Relaxed structures: amorphous SiO2/HfO2 with an oxide layer of 75% Gd and 25% Ti

Each slab has the added oxide between SiO2 below and HfO2 above. Learned potentials melted, quenched and relaxed it. DFT then relaxed only its middle, for up to 12 steps.

A slab (Gd6Hf24O109Si24Ti2), relaxed in r2SCAN:
165
Lattice="10.5 0 0 0 10.5 0 0 0 29" pbc="T T F"
O 8.393 4.509 5.042
O 8.244 7.063 5.032
O 7.973 9.884 5.116
O 0.347 5.81 5.253
O 7.394 2.097 5.384
O 5.726 4.216 5.517
O 3.001 4.612 5.546
Si 9.213 5.822 5.568
O 9.852 1.128 5.72
Si 7.237 3.66 5.82
Si 8.248 0.815 5.892
Si 8.273 8.459 5.873
O 0.649 3.451 5.963
Si 1.443 4.853 6.056
O 4.195 2.248 6.153
Si 4.308 3.884 6.24
O 9.821 8.393 6.31
Si 0.405 1.994 6.6
O 1.873 1.411 6.851
O 1.326 9.439 7.12
Si 3.43 1.327 7.24
O 9.158 5.789 7.195
O 7.431 8.527 7.288
O 3.8 10.243 7.345
O 7.784 0.582 7.446
O 7.485 3.846 7.433
O 1.698 5.361 7.587
Si 0.031 8.687 7.713
O 4.382 4.26 7.844
O 3.086 7.684 7.907
O 10.147 2.132 7.996
Si 2.68 9.255 7.968
Si 8.338 4.94 8.291
Si 7.905 9.722 8.327
Si 1.965 6.646 8.526
O 0.535 7.417 8.583
O 3.798 1.893 8.713
O 9.495 9.501 8.657
O 7.278 5.937 9.134
Si 4.365 3.334 9.191
O 9.223 4.18 9.37
Si 9.94 2.731 9.492
O 2.897 9.291 9.661
O 7.255 10.041 9.75
O 5.823 3.287 9.926
O 5.136 7.618 9.946
O 2.28 6.167 9.977
O 9.044 1.627 10.247
O 0.788 3.128 10.284
O 3.32 3.789 10.306
Si 6.411 6.649 10.347
Si 3.993 8.559 10.721
Si 8.009 0.503 10.851
Si 2.026 3.581 11.234
O 5.718 5.458 11.334
O 7.317 7.43 11.405
Si 6.073 3.809 11.468
Si 1.965 6.503 11.53
O 6.949 1.313 11.729
O 4.618 9.685 11.657
O 3.304 7.45 11.848
O 0.609 7.246 11.864
O 8.891 10.156 11.92
O 7.631 3.878 12.036
O 1.92 4.963 12.117
O 2.18 2.321 12.23
Gd 9.175 8.018 12.384
O 5.09 3.178 12.545
Gd 5.039 0.949 12.804
Gd 8.67 1.438 13.556
Si 8.085 4.342 13.556
Gd 5.577 6.477 13.556
Si 1.726 1.848 13.717
O 7.766 5.91 13.734
O 0.399 0.921 13.802
O 9.634 3.885 13.769
O 6.808 0.201 14.141
O 3.018 0.911 14.129
O 7.354 3.202 14.527
O 9.554 8.452 14.514
O 1.535 3.181 14.642
O 6.731 8.002 14.693
O 5.624 4.977 15.289
Si 6.585 9.548 15.251
Ti 0.085 4.548 15.382
O 4.111 6.991 15.39
O 1.461 5.858 15.502
O 2.21 9.136 15.557
O 8.929 1.113 15.69
O 5.058 9.77 15.684
Gd 0.116 10.091 15.707
O 4.35 2.29 15.868
O 9.209 5.534 15.896
Hf 8.521 7.394 15.863
Hf 3.469 0.308 16.023
Ti 2.467 7.358 16.004
Hf 6.119 3.072 16.135
Gd 2.603 3.63 16.536
O 7.688 9.431 16.457
O 1.765 1.231 16.654
Hf 5.331 6.082 16.927
O 0.381 3.828 17.099
O 9.943 8.028 17.193
O 6.312 1.352 17.326
O 7.233 6.804 17.438
Hf 8.374 0.869 17.562
O 5.779 4.206 17.736
O 3.539 5.416 17.672
O 2.24 7.773 17.818
O 10.258 0.354 17.893
O 5.039 7.937 17.859
O 3.628 0.235 18.192
O 8.455 2.776 18.163
Hf 1.581 0.977 18.628
O 2.859 2.878 18.613
Hf 0.453 7.628 18.842
Hf 6.809 8.133 18.929
O 7.391 10.059 18.928
Hf 5.462 0.597 18.998
Hf 9.879 3.814 18.985
Hf 4.292 4.109 19.211
O 10.268 5.773 19.326
Hf 3.705 7.616 19.374
O 1.058 9.596 19.603
O 0.548 2.346 19.726
O 5.358 2.439 19.688
O 5.021 6.095 19.675
O 5.269 9.217 19.953
O 1.984 6.785 20.088
O 7.314 7.133 20.623
O 9.79 7.883 20.753
O 9.219 3.77 21.056
O 4.03 4.213 21.253
Hf 10.456 9.743 21.327
O 4.048 0.833 21.413
O 6.661 0.831 21.362
O 9.368 0.936 21.39
O 6.559 4.278 21.371
O 4.098 7.683 21.377
O 1.276 4.306 21.596
Hf 0.607 6.302 21.578
Hf 5.538 2.559 21.748
Hf 5.644 6.093 21.778
O 1.348 0.647 21.92
Hf 0.206 2.504 21.855
O 1.37 8.25 22.126
Hf 5.445 9.772 22.091
Hf 8.219 7.514 22.45
O 6.244 8.041 22.58
Hf 8.13 4.206 22.774
O 9.523 5.939 22.786
Hf 7.998 0.893 22.927
Hf 2.824 4.308 22.898
O 8.958 9.414 22.889
Hf 3.064 7.655 23.035
Hf 2.924 1.029 23.059
O 4.171 2.63 23.289
O 6.892 2.645 23.257
O 4.249 5.921 23.297
O 7.093 5.88 23.276
O 1.795 6.064 23.339
O 9.367 2.563 23.408
O 1.693 2.639 23.461
O 3.625 9.61 23.484
O 6.382 10.45 23.666

A slab (Gd6Hf24O109Si24Ti2), relaxed in r2SCAN:
165
Lattice="10.5 0 0 0 10.5 0 0 0 29" pbc="T T F"
O 4.413 2.258 5.142
O 3.94 5.146 5.192
O 2.058 3.404 5.331
O 4.41 7.723 5.446
O 5.436 10.142 5.533
O 2.868 0.084 5.603
O 1.858 6.798 5.601
O 9.622 7.086 5.65
Si 3.628 3.621 5.676
O 0.536 1.276 5.839
O 7.02 7.79 5.808
Si 4.308 0.776 5.89
Si 3.434 6.524 5.928
O 0.703 9.109 6.02
Si 5.616 8.594 6.097
O 10.113 3.799 6.171
Si 0.883 2.815 6.26
O 7.891 5.193 6.28
Si 0.564 7.515 6.278
Si 1.424 10.497 6.339
Si 8.194 6.815 6.401
Si 8.693 3.921 6.945
O 8.135 2.381 6.992
O 3.928 3.719 7.265
O 4.317 1.161 7.482
O 3.536 6.479 7.538
O 5.439 8.671 7.714
O 1.507 2.741 7.776
O 0.491 7.145 7.874
O 1.609 0.13 7.961
O 6.822 0.281 8.01
O 8.406 7.182 7.982
Si 4.563 2.6 8.219
Si 7.302 1.797 8.276
O 6.127 2.892 8.317
O 8.848 4.271 8.505
Si 1.221 1.483 8.763
Si 9.74 7.282 8.92
Si 6.03 9.64 8.864
O 10.138 1.451 9.021
Si 3.846 6.89 9.017
O 9.804 8.748 9.601
O 5.082 6.309 9.717
O 7.752 1.877 9.799
O 4.121 2.782 9.757
O 2.682 7.584 9.821
O 7.28 9.181 9.878
O 4.811 9.934 9.857
O 9.67 6.081 10.04
Si 8.797 4.653 10.105
O 1.907 1.632 10.219
Si 9.261 1.815 10.335
Si 8.716 9.399 10.628
O 9.599 3.332 10.826
O 7.359 4.783 10.768
Si 3.219 2.183 11.019
O 9.198 0.391 11.145
Gd 5.201 4.775 11.329
Si 2.639 7.608 11.514
Si 4.631 10 11.519
O 3.976 0.969 11.742
O 1.085 7.924 11.873
O 3.52 8.893 11.918
O 3.191 3.444 11.982
O 3.198 6.208 12.034
O 8.925 8.525 12.02
O 5.998 9.785 12.276
Si 10.375 8.348 12.842
O 5.477 4.867 13.431
O 0.165 9.767 13.585
O 0.224 4.752 13.688
Gd 2.435 4.734 13.784
Gd 7.095 8.786 13.836
O 7.591 6.513 13.966
O 10.15 7.329 14.05
Si 6.573 5.335 14.517
Ti 9.369 5.537 14.511
O 8.257 0.074 14.64
O 7.769 4.199 14.794
Si 9.854 10.346 14.887
O 5.465 8.437 15.047
O 10.408 1.318 15.231
O 2.319 3.089 15.312
O 2.785 6.39 15.255
Gd 8.344 2.261 15.869
O 5.812 5.733 15.894
Gd 0.986 7.541 16.119
O 9.828 5.942 16.181
Hf 4.326 7.381 16.161
O 10.051 9.399 16.179
Ti 1.097 2.402 16.341
O 10.07 3.46 16.347
O 2.846 8.821 16.4
O 1.303 0.911 17.73
O 7.998 3.404 17.741
O 8.053 0.788 17.834
O 4.878 8.587 17.881
O 1.317 3.465 17.978
O 4.351 3.459 17.983
Hf 9.772 4.745 18.039
Gd 6.232 4.756 18.036
O 1.185 6.064 17.995
O 4.246 6.146 17.951
O 8.015 8.746 18.044
O 4.619 0.604 18.083
O 8.17 5.96 18.133
O 0.987 8.786 18.144
Hf 2.901 9.848 18.147
Hf 9.729 9.816 18.291
Hf 2.839 4.673 18.51
Hf 6.361 9.897 18.452
Hf 1.129 2.047 19.543
Hf 4.552 2.094 19.51
Hf 8.053 2.143 19.456
O 9.827 3.198 19.499
Hf 1.05 7.333 19.608
Hf 4.627 7.344 19.597
Hf 8.063 7.297 19.577
O 2.915 8.467 19.625
O 6.313 3.129 19.676
O 9.766 8.443 19.806
O 2.751 0.672 19.933
O 9.894 0.666 19.858
O 6.329 8.512 19.909
O 6.424 0.663 19.99
O 2.812 3.228 19.957
O 9.932 5.917 19.962
O 6.243 5.987 19.957
O 2.823 5.962 20.07
O 1.082 1.829 21.644
O 4.584 1.827 21.642
O 8.084 1.826 21.642
O 4.582 7.077 21.647
O 8.088 7.076 21.65
O 1.083 7.079 21.652
O 1.085 4.553 21.844
O 4.584 4.553 21.843
O 8.086 4.551 21.842
O 1.085 9.802 21.841
O 4.585 9.801 21.839
O 8.089 9.8 21.842
Hf 2.835 0.416 22.127
Hf 6.338 0.414 22.126
Hf 9.836 0.416 22.129
Hf 2.834 5.668 22.135
Hf 6.336 5.665 22.133
Hf 9.835 5.667 22.136
Hf 1.084 3.08 23.23
Hf 4.584 3.077 23.228
Hf 8.085 3.077 23.228
Hf 1.085 8.332 23.234
Hf 4.586 8.33 23.231
Hf 8.087 8.329 23.233
O 2.837 1.785 23.598
O 6.335 1.785 23.596
O 9.832 1.784 23.601
O 2.84 7.036 23.607
O 6.333 7.037 23.602
O 9.833 7.034 23.61
O 2.834 4.226 23.658
O 6.335 4.226 23.656
O 9.835 4.225 23.658
O 2.834 9.478 23.654
O 6.337 9.478 23.654
O 9.838 9.476 23.657

A slab (Gd6Hf24O109Si24Ti2), relaxed in r2SCAN:
165
Lattice="10.5 0 0 0 10.5 0 0 0 29" pbc="T T F"
O 0.461 9.756 5.096
O 0.655 1.933 5.202
O 9.621 7.134 5.291
O 3.019 0.403 5.529
O 9.746 4.379 5.595
Si 1.363 0.512 5.705
Si 9.87 8.713 5.79
O 8.379 9.39 5.779
Si 10.28 2.947 6.186
Si 9.252 5.818 6.239
O 5.738 10.232 6.209
O 7.651 5.815 6.644
O 3.642 8.702 6.647
Si 4.124 10.233 6.586
O 8.962 2.128 6.724
O 4.944 6.432 6.723
Si 7.14 9.61 6.837
O 2.16 6.698 7.186
O 0.056 8.493 7.242
O 1.25 0.537 7.322
Si 6.43 6.566 7.437
Si 3.674 7.267 7.358
O 0.745 3.134 7.502
O 6.796 8.162 7.5
O 10.139 5.967 7.595
Si 0.728 7.141 7.838
O 7.773 0.113 7.95
O 4.055 0.388 8.08
Si 8.644 1.46 8.176
Si 0.999 1.764 8.358
O 10.063 1.287 8.981
O 6.143 5.999 8.959
O 3.961 7.389 8.953
O 7.929 2.542 9.27
O 1.127 6.875 9.346
Si 3.668 1.234 9.37
O 2.192 1.903 9.385
O 4.698 2.478 9.386
Si 4.884 6.458 9.928
O 4.121 5.032 10.203
Si 4.727 3.592 10.54
O 1.966 8.917 10.532
O 3.729 0.339 10.707
Si 7.727 3.006 10.828
Si 1.071 7.577 10.766
O 9.978 7.962 10.823
O 6.266 3.744 11.022
O 5.228 7.069 11.389
Si 2.663 9.917 11.57
O 7.669 1.599 11.691
O 8.671 4.037 11.691
O 3.843 3.042 11.795
O 1.564 6.707 11.998
O 7.731 8.448 12.129
O 1.368 0.275 12.167
Si 9.204 7.92 12.226
Gd 5.721 9.064 12.619
O 3.559 9.28 12.706
O 5.424 1.205 12.943
O 9.302 6.395 12.862
Si 8.728 4.869 13.145
Si 7.048 1.442 13.169
Si 4.299 2.378 13.184
O 10.24 8.803 13.187
Gd 5.125 5.791 13.4
Si 0.531 10.186 13.421
O 7.378 0.025 13.927
O 7.277 5.031 13.887
O 9.902 0.712 14.037
O 2.984 1.926 14.027
Gd 1.16 5.93 13.968
O 5.053 3.505 14.053
O 9.929 4.296 14.112
O 7.595 2.483 14.222
O 3.201 5.277 14.207
O 5.849 7.706 14.358
O 1.635 10.039 14.599
Si 8.666 0.173 14.971
Si 2.585 0.722 15.141
O 0.907 7.505 15.484
O 8.734 9.126 15.467
Hf 6.634 3.64 15.585
O 4.002 0.243 15.675
Gd 3.449 3.763 15.869
Hf 6.997 8.024 15.928
Gd 10.21 3.143 16.112
O 1.646 1.566 16.186
O 5.377 5.256 16.156
O 8.691 1.065 16.303
O 1.515 4.702 16.306
O 8.64 6.854 16.276
Ti 10.114 8.047 16.45
O 5.406 2.389 16.516
O 8.17 3.867 16.737
O 6.315 9.648 16.729
Hf 4.972 0.488 17.413
O 10.484 9.59 17.693
O 6.583 7.238 17.847
O 3.161 9.742 17.899
O 3.235 6.984 18.023
O 3.293 1.711 18.102
O 10.305 1.723 18.136
O 10.344 4.415 18.06
Hf 4.992 5.889 18.079
O 10.498 7.002 18.054
Ti 8.656 0.621 18.248
O 3.526 4.447 18.174
Hf 1.594 5.565 18.222
Gd 8.44 5.601 18.229
Hf 1.601 0.474 18.26
O 6.931 1.266 18.309
O 6.253 4.566 18.824
O 8.419 9.499 19.172
Hf 3.297 8.443 19.446
O 5.169 9.578 19.355
Hf 6.931 2.869 19.605
Hf 3.249 2.973 19.592
Hf 10.318 3.135 19.629
Hf 10.372 8.34 19.564
Hf 6.717 8.389 19.588
O 1.6 4.258 19.778
O 1.51 9.56 19.776
O 8.572 4.085 19.875
O 8.688 1.609 20.02
O 1.598 1.725 20.006
O 1.547 7.025 20.009
O 5.071 7.012 19.976
O 8.566 7.122 20.027
O 5.07 2.151 20.082
O 3.33 2.935 21.676
O 6.832 2.936 21.676
O 10.333 2.934 21.678
O 3.333 8.186 21.674
O 6.836 8.187 21.673
O 10.336 8.187 21.672
O 3.332 0.408 21.869
O 6.835 0.41 21.87
O 10.332 0.407 21.872
O 3.333 5.659 21.871
O 6.831 5.659 21.871
O 10.33 5.659 21.872
Hf 1.582 1.522 22.16
Hf 5.083 1.523 22.158
Hf 8.584 1.524 22.161
Hf 1.582 6.772 22.156
Hf 5.082 6.774 22.157
Hf 8.58 6.772 22.158
Hf 3.332 4.186 23.261
Hf 6.83 4.186 23.26
Hf 10.331 4.186 23.262
Hf 3.332 9.437 23.258
Hf 6.833 9.437 23.258
Hf 10.333 9.434 23.259
O 1.583 2.891 23.633
O 5.082 2.89 23.631
O 8.584 2.892 23.633
O 1.582 8.141 23.627
O 5.085 8.142 23.628
O 8.583 8.141 23.629
O 1.583 0.082 23.686
O 5.082 0.083 23.683
O 8.582 0.083 23.687
O 1.582 5.332 23.683
O 5.082 5.332 23.685
O 8.579 5.332 23.686

A slab (Gd6Hf24O109Si24Ti2), relaxed in r2SCAN:
165
Lattice="10.5 0 0 0 10.5 0 0 0 29" pbc="T T F"
O 3.448 8.718 5.026
O 0.634 7.739 5.181
O 6.03 9.548 5.156
O 8.596 8.468 5.514
O 4.009 0.845 5.622
Si 4.506 9.771 5.737
O 7.993 0.663 5.787
Si 2.166 7.961 5.752
O 9.42 3.087 5.906
Si 7.485 9.611 5.929
O 9.349 5.873 5.997
O 2.666 6.396 5.978
O 3.148 3.468 6.09
Si 9.773 7.464 6.07
O 10.472 0.589 6.172
Si 9.185 1.55 6.465
Si 3.411 1.947 6.685
Si 9.834 4.478 6.711
Si 2.521 4.906 6.686
O 0.948 4.583 6.86
O 1.863 9.152 6.866
Si 1.078 0.036 7.228
O 2.069 1.305 7.343
O 4.611 9.432 7.335
O 7.209 9.273 7.491
O 10.144 7.732 7.647
O 4.399 2.02 7.982
O 3.348 5.159 8.043
O 8.902 1.745 8.066
O 9.188 4.302 8.2
Si 5.838 8.989 8.289
O 0.243 10.16 8.567
O 5.655 7.423 8.678
Si 0.499 8.51 8.819
O 1.802 7.438 8.889
Si 9.283 2.965 9.11
Si 4.968 2.287 9.434
O 5.113 3.877 9.546
Si 3.736 4.747 9.54
O 6.331 1.449 9.565
O 0.248 2.806 9.758
O 6.159 9.492 9.782
Si 4.917 7.431 10.226
O 8.239 3.165 10.333
O 2.521 3.993 10.251
O 4.199 6.001 10.416
O 3.608 8.448 10.425
Si 2.095 7.802 10.48
O 0.648 8.647 10.49
Si 6.598 0.246 10.637
O 4.145 1.821 10.766
Si 1.198 3.347 10.984
O 8.024 0.696 11.252
O 5.875 7.594 11.515
Si 7.907 2.298 11.643
O 0.443 4.661 11.666
O 2.005 6.784 11.727
O 5.641 0.155 11.979
O 1.539 2.207 12.018
O 6.338 2.648 12.148
Si 4.964 1.631 12.172
Si 0.813 5.987 12.51
O 10.034 7.015 12.617
O 8.918 2.626 12.814
Ti 6.388 8.002 13.222
O 8.142 8.645 13.178
O 4.144 2.018 13.458
Si 9.728 8.415 13.508
Gd 5.278 4.385 13.722
O 6.849 6.222 13.707
O 0.235 9.622 13.742
Gd 1.949 1.095 13.872
O 1.245 5.604 14.008
Si 9.266 2.865 14.364
O 5.094 8.392 14.36
O 0.335 2.595 14.636
Ti 8.489 6.218 14.646
O 8.978 4.463 14.685
O 3.603 4.871 14.888
O 9.72 7.62 14.998
O 2.647 9.836 15.142
O 6.086 3.445 15.304
Si 2.251 5.624 15.307
O 8.368 2.071 15.406
O 2.513 7.16 15.736
O 2.634 2.044 15.871
O 7.41 9.29 15.976
Hf 3.964 8.732 16.072
Gd 0.764 8.999 16.174
O 7.819 6.211 16.266
O 1.475 4.787 16.546
Gd 4.665 2.324 16.644
Hf 0.897 2.461 16.615
O 0.201 0.632 16.656
Gd 7.624 3.965 16.843
Gd 8.313 0.514 17.022
O 4.76 10.349 17.172
O 5.33 7.538 17.297
Hf 7.402 7.975 17.345
O 9.659 3.099 17.608
O 2.434 8.755 17.71
O 6.712 2.047 17.754
O 5.491 4.406 17.751
O 9.439 8.931 17.794
O 9.993 6.13 18.436
O 1.487 2.978 18.636
Hf 1.186 5.174 18.554
Hf 5.088 6.026 18.798
O 7.121 9.416 18.76
O 4.13 2.463 18.878
O 7.094 6.361 18.85
O 2.815 6.244 18.969
Hf 5.235 9.95 19.073
O 8.778 0.891 19.325
Hf 9.761 2.597 19.534
Hf 6.143 2.855 19.529
O 8.046 3.835 19.54
Hf 2.542 8.432 19.591
O 3.184 10.446 19.629
Hf 9.322 9.403 19.722
Hf 2.59 1.816 19.936
O 4.639 8.112 19.88
Hf 8.702 5.916 19.97
O 0.631 8.328 20.121
O 5.771 0.981 20.24
O 0.646 1.11 20.238
O 0.116 4.46 20.236
O 5.442 4.592 20.279
O 8.586 7.805 20.434
O 1.864 2.693 21.838
O 7.114 2.683 21.839
O 1.867 6.181 21.833
O 7.116 6.185 21.836
O 1.866 9.684 21.837
O 7.117 9.679 21.838
O 4.589 2.682 22.032
O 9.837 2.687 22.029
O 4.591 6.182 22.029
O 9.84 6.185 22.026
O 4.591 9.681 22.029
O 9.842 9.687 22.031
Hf 0.455 0.938 22.321
Hf 5.705 0.931 22.322
Hf 0.458 4.436 22.319
Hf 5.706 4.433 22.321
Hf 0.458 7.933 22.317
Hf 5.709 7.931 22.322
Hf 3.121 2.684 23.42
Hf 8.371 2.684 23.422
Hf 3.122 6.181 23.417
Hf 8.374 6.182 23.419
Hf 3.122 9.681 23.419
Hf 8.372 9.682 23.42
O 1.828 0.939 23.791
O 4.268 0.93 23.844
O 7.078 0.933 23.792
O 9.519 0.935 23.847
O 1.829 4.439 23.794
O 4.271 4.432 23.845
O 7.08 4.436 23.792
O 9.521 4.434 23.845
O 1.83 7.933 23.788
O 4.271 7.931 23.845
O 7.081 7.934 23.795
O 9.522 7.932 23.841

A slab (Gd6Hf24O109Si24Ti2), relaxed in r2SCAN:
165
Lattice="10.5 0 0 0 10.5 0 0 0 29" pbc="T T F"
O 0.962 0.732 5.208
O 6.463 9.793 5.155
O 8.982 10.395 5.215
O 3.79 0.089 5.436
O 8.366 7.775 5.393
O 9.45 2.54 5.456
O 7.145 3.904 5.535
Si 7.912 9.303 5.733
Si 9.97 1.032 5.816
O 9.337 5.275 5.765
O 4.889 5.607 5.839
O 4.597 8.189 5.883
Si 5.062 9.721 5.993
Si 2.286 0.317 6.072
O 4.737 3.018 6.079
Si 8.681 3.822 6.103
Si 5.747 4.28 6.27
Si 9.066 6.73 6.447
Si 4.341 6.861 6.744
O 0.046 7.358 6.777
O 1.889 9.407 6.784
O 2.49 1.681 6.946
O 2.732 6.909 7.089
Si 3.699 2.698 7.268
Si 1.471 7.931 7.341
O 9.979 0.842 7.432
O 7.829 9.237 7.367
O 5.452 10.163 7.532
O 8.748 3.639 7.723
O 8.011 6.479 7.707
O 3.157 4.156 7.809
O 6.177 4.528 7.821
O 5.326 6.929 8.053
O 0.675 4.201 8.447
Si 6.609 5.971 8.428
Si 6.807 9.943 8.422
O 4.516 2.015 8.487
O 1.422 8.187 8.929
Si 9.518 0.791 8.964
Si 9.726 3.709 9.005
O 7.891 0.521 9.108
Si 2.154 4.039 9.171
O 9.754 2.231 9.673
O 2.434 2.546 9.833
O 6.146 9.295 9.761
O 10.455 10.266 9.781
O 9.617 7.835 9.88
Si 3.939 1.896 9.966
O 6.865 6.132 9.985
Si 0.442 8.74 10.092
O 9.247 4.688 10.215
O 4.052 0.395 10.5
O 2.246 5.002 10.487
Ti 8.605 6.474 10.456
O 4.941 2.853 10.739
Si 5.134 9.752 11.001
O 4.086 8.57 11.383
O 1.317 8.481 11.451
O 7.295 2.843 12.048
Si 5.744 3.277 12.038
O 5.524 4.915 12.029
Si 2.039 5.234 12.132
O 8.673 6.556 12.175
Si 2.773 8.23 12.246
O 6.087 10.239 12.184
Gd 8.14 0.518 12.279
O 9.417 9.394 12.323
O 0.49 5.401 12.534
O 2.795 6.628 12.512
Gd 9.035 4.247 12.615
O 9.903 2.153 12.856
O 2.7 4.069 13.08
O 4.911 2.685 13.315
Si 5.77 5.706 13.409
O 5.576 7.292 13.527
Gd 10.188 7.811 13.457
O 2.564 9.04 13.63
O 7.292 5.238 13.828
Si 3.877 3.647 14.133
Si 9.805 1.917 14.428
O 4.742 5.004 14.511
O 8.624 0.771 14.624
O 8.061 8.49 14.649
O 9.221 3.327 15.1
Hf 6.162 8.263 15.119
O 0.191 9.383 15.243
Gd 2.211 10.294 15.345
O 0.607 1.595 15.36
O 3.429 2.932 15.51
O 10.426 6.548 15.658
Gd 7.364 4.529 15.818
O 4.962 9.727 15.762
O 6.144 2.83 15.888
Hf 8.917 9.729 15.91
O 6.175 6.601 16.233
Hf 4.751 2.893 17.108
Gd 10.247 2.867 17.148
O 7.15 9.074 17.1
O 3.763 1.042 17.424
O 8.921 4.918 17.446
O 9.093 0.743 17.488
O 3.81 4.841 17.535
Hf 10.424 6.371 17.5
O 1.854 9.379 17.469
O 9.665 8.451 17.703
Hf 5.327 10.082 17.738
Hf 5.198 6.29 17.921
O 4.394 8.181 17.862
O 0.945 4.458 18.032
O 6.263 4.409 18.084
O 6.157 1.506 18.167
O 0.97 1.387 18.28
Ti 0.289 10.085 18.359
O 1.595 6.779 18.646
Hf 7.995 8.353 19.014
Hf 2.715 1.114 19.15
Hf 7.842 1.087 19.098
Hf 2.562 4.894 19.062
Hf 7.891 4.904 19.149
O 6.764 6.721 19.098
Hf 2.757 8.334 19.074
O 8.761 2.972 19.418
O 6.711 9.864 19.388
O 3.49 2.986 19.458
O 9.225 6.502 19.54
O 3.891 6.444 19.643
O 3.994 10.055 19.564
O 9.244 10.008 19.658
O 1.395 9.881 19.787
O 2.725 1.246 21.238
O 7.978 1.252 21.224
O 2.726 4.735 21.245
O 7.978 4.748 21.224
O 2.728 8.234 21.238
O 7.98 8.246 21.222
O 0.003 1.248 21.434
O 5.249 1.248 21.422
O 0.004 4.746 21.437
O 5.251 4.746 21.427
O 0.006 8.248 21.429
O 5.252 8.244 21.418
Hf 4.131 2.996 21.724
Hf 9.387 2.998 21.716
Hf 4.133 6.494 21.723
Hf 9.389 6.498 21.712
Hf 4.135 9.994 21.715
Hf 9.39 9.998 21.713
Hf 1.471 1.244 22.825
Hf 6.719 1.248 22.807
Hf 1.469 4.743 22.829
Hf 6.722 4.748 22.809
Hf 1.47 8.243 22.823
Hf 6.722 8.247 22.804
O 2.762 2.988 23.202
O 5.57 2.998 23.243
O 8.009 3.002 23.181
O 0.318 6.498 23.249
O 2.761 6.492 23.197
O 5.571 6.501 23.243
O 8.01 6.502 23.176
O 2.762 9.989 23.186
O 5.571 9.998 23.237
O 8.009 9.998 23.174
O 0.319 2.995 23.253
O 0.319 9.995 23.25
